Relaxed structures from a DFT study of AlMe3 adsorbed on bare α-Al2O3(1-102)

They can include metastable forms and reference structures, such as a clean host or a free molecule. Learned potentials proposed many of the starting structures, and made any amorphous part.

A slab (Al61C3H9O90), relaxed in r2SCAN+rVV10 with the first 50 atoms held:
163
Lattice="10.7983 0 0 0.6738 11.2722 0 0 0 30" pbc="T T F"
O 1.942 0.214 5
O 6.597 0.615 5
O 8.556 2.468 5
O 2.412 2.869 5
O 4.371 4.723 5
O 9.026 5.123 5
O 10.985 6.977 5
O 4.841 7.378 5
O 6.8 9.231 5
O 0.657 9.632 5
Al 8.32 0.701 5.405
Al 1.066 1.7 5.405
Al 4.136 2.955 5.405
Al 7.68 3.955 5.405
Al 10.749 5.21 5.405
Al 3.495 6.209 5.405
Al 6.565 7.464 5.405
Al 10.109 8.464 5.405
Al 2.38 9.719 5.405
Al 5.924 10.718 5.405
O 10.227 0.906 5.92
O 4.373 1.151 5.92
O 6.042 3.16 5.92
O 10.987 3.405 5.92
O 1.858 5.415 5.92
O 6.802 5.66 5.92
O 8.472 7.669 5.92
O 2.618 7.914 5.92
O 4.287 9.924 5.92
O 9.231 10.169 5.92
Al 2.884 0.315 6.686
Al 6.163 1.457 6.686
Al 9.498 2.569 6.686
Al 1.978 3.712 6.686
Al 5.314 4.824 6.686
Al 8.592 5.966 6.686
Al 1.129 7.078 6.686
Al 4.408 8.221 6.686
Al 7.743 9.333 6.686
Al 11.021 10.475 6.686
O 7.975 1.323 7.135
O 1.775 1.754 7.135
O 3.791 3.577 7.135
O 8.389 4.008 7.135
O 10.404 5.831 7.135
O 4.204 6.263 7.135
O 6.22 8.086 7.135
O 10.818 8.517 7.135
O 2.035 10.34 7.135
O 6.633 10.772 7.135
O 5.486 1.727 8.412
O 10.093 2.153 8.412
O 1.302 3.979 8.411
O 5.909 4.406 8.413
O 7.918 6.233 8.412
O 1.722 6.662 8.411
O 3.731 8.487 8.411
O 8.342 8.914 8.411
O 10.345 10.741 8.413
O 4.155 11.171 8.409
Al 8.591 0.928 8.804
Al 1.105 2.056 8.805
Al 4.405 3.183 8.804
Al 7.718 4.308 8.802
Al 11.029 5.438 8.802
Al 3.528 6.56 8.803
Al 6.837 7.688 8.803
Al 10.151 8.813 8.805
Al 2.653 9.944 8.803
Al 5.964 11.069 8.804
O 7.096 0.096 9.496
O 1.232 0.345 9.494
O 2.91 2.352 9.501
O 7.845 2.602 9.496
O 9.527 4.608 9.5
O 3.659 4.854 9.498
O 5.339 6.856 9.496
O 10.282 7.11 9.509
O 1.157 9.11 9.504
O 6.095 9.361 9.495
Al 3.039 0.644 10.186
Al 6.344 1.774 10.188
Al 9.657 2.898 10.187
Al 2.169 4.02 10.205
Al 5.463 5.148 10.192
Al 8.786 6.274 10.193
Al 1.282 7.411 10.213
Al 4.596 8.529 10.185
Al 7.905 9.661 10.185
Al 11.207 10.787 10.189
O 4.849 0.543 10.578
O 9.455 0.97 10.579
O 0.663 2.801 10.584
O 5.261 3.227 10.588
O 7.279 5.053 10.583
O 1.094 5.482 10.575
O 3.091 7.305 10.583
O 7.706 7.73 10.579
O 9.713 9.552 10.586
O 3.52 9.988 10.572
O 5.221 8.136 11.848
O 2.368 0.937 11.854
O 6.963 1.375 11.854
O 8.976 3.195 11.852
O 2.754 3.64 11.889
O 4.785 5.448 11.858
O 9.416 5.885 11.869
O 0.626 7.674 11.922
O 7.231 9.958 11.854
O 1.031 10.386 11.851
Al 5.445 0.129 12.302
Al 8.773 1.235 12.3
Al 1.28 2.407 12.317
Al 4.547 3.497 12.319
Al 7.858 4.61 12.294
Al 0.45 5.758 12.289
Al 3.671 6.878 12.308
Al 7.019 8.011 12.291
Al 10.322 9.123 12.315
Al 2.842 10.26 12.29
O 2.99 8.568 13.045
O 10.569 1.551 13.066
O 4.712 1.79 13.072
O 6.379 3.8 13.069
O 0.509 4.057 13.084
O 2.179 6.054 13.093
O 7.14 6.297 13.055
O 8.819 8.294 13.074
O 4.635 10.566 13.066
O 9.566 10.813 13.058
Al 3.078 0.98 13.58
Al 6.612 1.998 13.581
Al 9.687 3.245 13.576
Al 5.502 5.494 13.577
Al 8.979 6.495 13.553
Al 4.871 8.76 13.568
Al 7.94 10.017 13.581
Al 0.675 11.022 13.569
Al 1.429 7.815 13.743
Al 2.392 4.265 13.758
O 6.386 0.228 13.988
O 8.338 2.084 13.987
O 2.199 2.453 13.991
O 4.165 4.33 14.001
O 8.804 4.733 13.996
O 4.641 6.988 13.978
O 6.594 8.843 13.983
O 11.213 9.262 13.976
O 2.401 11.079 13.988
O 10.722 6.564 14.068
H 2.223 8.685 15.626
Al 0.591 6.18 15.695
H 2.702 4.226 15.819
H 3.085 7.145 15.78
C 2.098 7.609 15.805
C 1.665 4.519 16.038
H 1.093 3.596 16.142
H 9.186 5.605 16.872
H 9.427 7.348 16.871
H 1.775 7.634 16.857
C 9.943 6.388 16.993
H 1.816 4.886 17.068
H 10.269 6.346 18.037

A slab (Al61C3H9O90), relaxed in r2SCAN+rVV10 with the first 50 atoms held:
163
Lattice="10.7983 0 0 0.6738 11.2722 0 0 0 30" pbc="T T F"
O 1.942 0.214 5
O 6.597 0.615 5
O 8.556 2.468 5
O 2.412 2.869 5
O 4.371 4.723 5
O 9.026 5.123 5
O 10.985 6.977 5
O 4.841 7.378 5
O 6.8 9.231 5
O 0.657 9.632 5
Al 8.32 0.701 5.405
Al 1.066 1.7 5.405
Al 4.136 2.955 5.405
Al 7.68 3.955 5.405
Al 10.749 5.21 5.405
Al 3.495 6.209 5.405
Al 6.565 7.464 5.405
Al 10.109 8.464 5.405
Al 2.38 9.719 5.405
Al 5.924 10.718 5.405
O 10.227 0.906 5.92
O 4.373 1.151 5.92
O 6.042 3.16 5.92
O 10.987 3.405 5.92
O 1.858 5.415 5.92
O 6.802 5.66 5.92
O 8.472 7.669 5.92
O 2.618 7.914 5.92
O 4.287 9.924 5.92
O 9.231 10.169 5.92
Al 2.884 0.315 6.686
Al 6.163 1.457 6.686
Al 9.498 2.569 6.686
Al 1.978 3.712 6.686
Al 5.314 4.824 6.686
Al 8.592 5.966 6.686
Al 1.129 7.078 6.686
Al 4.408 8.221 6.686
Al 7.743 9.333 6.686
Al 11.021 10.475 6.686
O 7.975 1.323 7.135
O 1.775 1.754 7.135
O 3.791 3.577 7.135
O 8.389 4.008 7.135
O 10.404 5.831 7.135
O 4.204 6.263 7.135
O 6.22 8.086 7.135
O 10.818 8.517 7.135
O 2.035 10.34 7.135
O 6.633 10.772 7.135
O 5.487 1.721 8.407
O 10.097 2.149 8.415
O 1.303 3.977 8.414
O 5.91 4.409 8.407
O 7.917 6.234 8.411
O 1.726 6.659 8.412
O 3.731 8.49 8.414
O 8.338 8.915 8.41
O 10.345 10.746 8.413
O 4.15 11.17 8.415
Al 8.591 0.928 8.806
Al 1.109 2.046 8.805
Al 4.412 3.173 8.797
Al 7.719 4.302 8.803
Al 11.021 5.433 8.803
Al 3.535 6.564 8.803
Al 6.838 7.693 8.803
Al 10.147 8.818 8.804
Al 2.654 9.953 8.808
Al 5.958 11.075 8.806
O 7.095 0.095 9.495
O 1.235 0.348 9.511
O 2.914 2.348 9.505
O 7.848 2.598 9.497
O 9.527 4.599 9.498
O 3.663 4.855 9.498
O 5.34 6.859 9.501
O 10.278 7.107 9.495
O 1.155 9.116 9.494
O 6.091 9.365 9.497
Al 3.044 0.642 10.224
Al 6.359 1.757 10.203
Al 9.658 2.886 10.196
Al 2.167 4.017 10.184
Al 5.467 5.153 10.182
Al 8.777 6.276 10.182
Al 1.287 7.412 10.181
Al 4.595 8.541 10.191
Al 7.894 9.666 10.193
Al 11.202 10.793 10.195
O 4.849 0.549 10.589
O 9.447 0.974 10.596
O 0.676 2.791 10.589
O 5.276 3.224 10.552
O 7.275 5.053 10.577
O 1.093 5.474 10.582
O 3.094 7.31 10.58
O 7.702 7.733 10.577
O 9.705 9.56 10.578
O 3.516 9.991 10.591
O 9.399 5.877 11.849
O 2.393 0.932 11.914
O 6.932 1.386 11.877
O 8.991 3.195 11.859
O 2.797 3.611 11.867
O 4.767 5.423 11.871
O 0.617 7.701 11.851
O 5.212 8.122 11.86
O 7.226 9.957 11.862
O 1.024 10.388 11.854
Al 4.632 3.448 12.248
Al 5.476 0.183 12.338
Al 8.698 1.256 12.325
Al 1.294 2.339 12.298
Al 7.877 4.617 12.297
Al 0.398 5.759 12.286
Al 3.698 6.905 12.298
Al 7.032 8.011 12.3
Al 10.301 9.144 12.297
Al 2.842 10.276 12.324
O 6.367 3.838 13.037
O 10.609 1.565 13.102
O 4.702 1.813 13.088
O 0.562 4.037 13.071
O 2.214 6.063 13.058
O 7.162 6.306 13.058
O 8.82 8.304 13.064
O 2.965 8.549 13.083
O 4.64 10.545 13.088
O 9.573 10.816 13.067
Al 2.384 4.308 13.52
Al 5.553 5.503 13.549
Al 9.704 3.232 13.586
Al 9.053 6.5 13.579
Al 1.32 7.769 13.583
Al 4.877 8.751 13.593
Al 7.939 10.007 13.586
Al 11.449 11.016 13.574
Al 3.127 0.881 13.805
Al 6.562 2.049 13.894
O 6.406 0.209 14.004
O 8.36 2.079 13.99
O 8.826 4.729 13.984
O 10.783 6.579 13.977
O 4.641 6.957 13.985
O 6.598 8.825 13.997
O 11.225 9.239 13.983
O 2.358 11.073 13.997
O 2.335 2.546 14.098
O 4.149 4.279 14.051
Al 3.931 2.864 15.282
H 4.679 0.098 15.602
H 6.882 3.556 15.703
C 3.854 0.786 15.802
C 6.114 2.779 15.809
H 2.946 0.224 16.045
H 6.592 1.92 16.294
H 2.186 4.447 16.359
H 5.496 3.185 16.623
C 3.037 3.86 16.74
H 4.113 1.24 16.765
H 3.682 4.59 17.241
H 2.612 3.22 17.519

A slab (Al61C3H9O90), relaxed in r2SCAN+rVV10 with the first 50 atoms held:
163
Lattice="10.7983 0 0 0.6738 11.2722 0 0 0 30" pbc="T T F"
O 1.942 0.214 5
O 6.597 0.615 5
O 8.556 2.468 5
O 2.412 2.869 5
O 4.371 4.723 5
O 9.026 5.123 5
O 10.985 6.977 5
O 4.841 7.378 5
O 6.8 9.231 5
O 0.657 9.632 5
Al 8.32 0.701 5.405
Al 1.066 1.7 5.405
Al 4.136 2.955 5.405
Al 7.68 3.955 5.405
Al 10.749 5.21 5.405
Al 3.495 6.209 5.405
Al 6.565 7.464 5.405
Al 10.109 8.464 5.405
Al 2.38 9.719 5.405
Al 5.924 10.718 5.405
O 10.227 0.906 5.92
O 4.373 1.151 5.92
O 6.042 3.16 5.92
O 10.987 3.405 5.92
O 1.858 5.415 5.92
O 6.802 5.66 5.92
O 8.472 7.669 5.92
O 2.618 7.914 5.92
O 4.287 9.924 5.92
O 9.231 10.169 5.92
Al 2.884 0.315 6.686
Al 6.163 1.457 6.686
Al 9.498 2.569 6.686
Al 1.978 3.712 6.686
Al 5.314 4.824 6.686
Al 8.592 5.966 6.686
Al 1.129 7.078 6.686
Al 4.408 8.221 6.686
Al 7.743 9.333 6.686
Al 11.021 10.475 6.686
O 7.975 1.323 7.135
O 1.775 1.754 7.135
O 3.791 3.577 7.135
O 8.389 4.008 7.135
O 10.404 5.831 7.135
O 4.204 6.263 7.135
O 6.22 8.086 7.135
O 10.818 8.517 7.135
O 2.035 10.34 7.135
O 6.633 10.772 7.135
O 5.485 1.726 8.412
O 10.092 2.152 8.412
O 1.305 3.979 8.411
O 5.909 4.405 8.414
O 7.916 6.231 8.411
O 1.725 6.659 8.412
O 3.733 8.49 8.411
O 8.339 8.914 8.41
O 10.345 10.744 8.411
O 4.152 11.172 8.412
Al 8.594 0.93 8.806
Al 1.102 2.06 8.802
Al 4.406 3.183 8.806
Al 7.721 4.305 8.805
Al 11.024 5.431 8.803
Al 3.534 6.558 8.805
Al 6.839 7.687 8.803
Al 10.149 8.813 8.803
Al 2.652 9.946 8.802
Al 5.962 11.071 8.803
O 7.094 0.096 9.494
O 1.235 0.35 9.499
O 2.911 2.355 9.509
O 7.847 2.6 9.502
O 9.527 4.601 9.498
O 3.661 4.853 9.506
O 5.342 6.856 9.496
O 10.277 7.105 9.496
O 1.157 9.115 9.494
O 6.093 9.363 9.495
Al 3.036 0.647 10.192
Al 6.348 1.772 10.19
Al 9.651 2.898 10.205
Al 2.173 4.022 10.215
Al 5.478 5.147 10.193
Al 8.781 6.27 10.192
Al 1.282 7.406 10.189
Al 4.597 8.531 10.183
Al 7.901 9.661 10.183
Al 11.207 10.789 10.186
O 4.845 0.541 10.581
O 9.46 0.971 10.584
O 0.666 2.804 10.576
O 5.261 3.222 10.587
O 7.287 5.042 10.586
O 1.09 5.476 10.585
O 3.095 7.312 10.576
O 7.704 7.73 10.578
O 9.708 9.563 10.577
O 3.517 9.99 10.581
O 0.609 7.713 11.85
O 2.365 0.958 11.87
O 6.964 1.367 11.853
O 9.014 3.177 11.889
O 2.754 3.619 11.923
O 4.795 5.45 11.852
O 9.405 5.869 11.857
O 5.214 8.133 11.855
O 7.231 9.953 11.853
O 1.032 10.388 11.853
Al 5.461 0.119 12.291
Al 8.793 1.269 12.318
Al 1.25 2.418 12.29
Al 4.57 3.496 12.316
Al 7.909 4.598 12.316
Al 0.411 5.724 12.309
Al 3.695 6.889 12.294
Al 7.028 7.998 12.301
Al 10.297 9.144 12.301
Al 2.831 10.234 12.294
O 2.2 6.085 13.048
O 10.595 1.533 13.084
O 4.703 1.784 13.075
O 6.397 3.79 13.058
O 0.547 4.025 13.095
O 7.152 6.299 13.064
O 8.814 8.309 13.068
O 2.968 8.554 13.072
O 4.635 10.554 13.056
O 9.578 10.811 13.069
Al 3.115 0.929 13.555
Al 6.615 1.992 13.576
Al 5.53 5.495 13.567
Al 9.045 6.501 13.575
Al 1.321 7.758 13.569
Al 4.87 8.746 13.585
Al 7.94 10.013 13.582
Al 0.683 11.007 13.576
Al 2.43 4.367 13.745
Al 9.731 3.223 13.757
O 6.376 0.221 13.983
O 8.326 2.063 13.991
O 4.196 4.317 13.977
O 8.811 4.74 13.998
O 10.768 6.593 13.978
O 4.634 6.976 13.988
O 6.59 8.842 13.989
O 11.248 9.244 13.988
O 2.413 11.087 13.997
O 2.213 2.422 14.069
H 2.726 5.507 15.632
Al 1.523 2.768 15.697
H 9.534 3.466 15.817
C 1.892 4.814 15.805
H 0.963 5.386 15.777
C 10.344 2.757 16.039
H 9.882 1.773 16.14
H 2.24 0.615 16.891
H 3.575 1.761 16.868
H 2.084 4.556 16.859
C 2.489 1.676 16.998
H 10.563 3.082 17.07
H 2.284 1.94 18.04
